KRb2Ag3Sb2 (R-3m)

KRb2Ag3Sb2 was derived from K3Ag3Sb2 (R-3m; itself a constructed crystal) by replacing 66.7% of the K by Rb in an ordered pattern.

How was it computed?
The geometry is from r2SCAN (our DFT code, 500 eV cutoff) under symmetry constraints. Single-point runs followed with the hybrid HSE06 (VASP). Values from PBEsol (our DFT code) and the machine-learned potential PET-MAD-S 1.6 follow a separate relaxation.

Computing times, on virtual CPUs of a shared AMD EPYC server
Method | k-points | One run
r2SCAN (our DFT code) | 5×5×5 | 49 s on 1 CPU
PBEsol (our DFT code) | 5×5×5 | 21 s on 1 CPU
r2SCAN+D3(BJ) (VASP) | 5×5×5 | not given
HSE06 (VASP) | 3×3×3 | not given
DSH (VASP) | 3×3×3 | not given
PET-MAD-S 1.6 | n/a | 1.2 s on 1 CPU
One run is the wall time to compute the 8-atom cell from scratch, at fixed geometry with those k-points, plus any analysis of its bands, orbitals and charges, which differs between methods. One run of DSH (VASP) leaves out the run for its permittivity.

Spin-orbit coupling is left out of the properties listed below, though the crystal holds Sb.

Where are the atoms?
The crystal is trigonal, R-3m (No. 166, hexagonal axes), with a = 6.352 Å, c = 22.923 Å. Its sites are K 3a (0, 0, 0); Rb 6c (0, 0, 0.4133); Ag 9d (0, 1/2, 1/2); Sb 6c (0, 0, 0.2542).

What does the calculation predict?
Property | r2SCAN | HSE06 | PBEsol | PET-MAD-S 1.6
Band gap (eV) | 1.57 | 1.83 | 1.23 | n/a
Formation energy (eV/atom) | −0.403 | n/a | −0.289 | −0.394
Volume per atom (Å³) | 33.38 | n/a | 31.93 | 33.56
Mean static permittivity | 13.2 | n/a | 14.9 | n/a
Bulk modulus (GPa) | n/a | n/a | 20 | 18
Harmonic-mean electron mass (m_e) | 0.346 | n/a | 0.309 | n/a
Harmonic-mean hole mass (m_e) | 0.75 | n/a | 0.70 | n/a
Long-wavelength refractive index | 2.66 | n/a | 2.90 | n/a

In r2SCAN the gap is indirect; the valence edge is mainly Sb p; the conduction edge is mainly Ag p and K s. HLE16 in the program VASP disagrees on the harmonic-mean hole mass, giving 1.14 m_e.

What is known of its stability?
At 0 K, r2SCAN finds no imaginary vibration at the zone centre. Its r2SCAN energy of mixing from K3Ag3Sb2 and Rb3Ag3Sb2 in the R-3m structure is +19 meV/atom.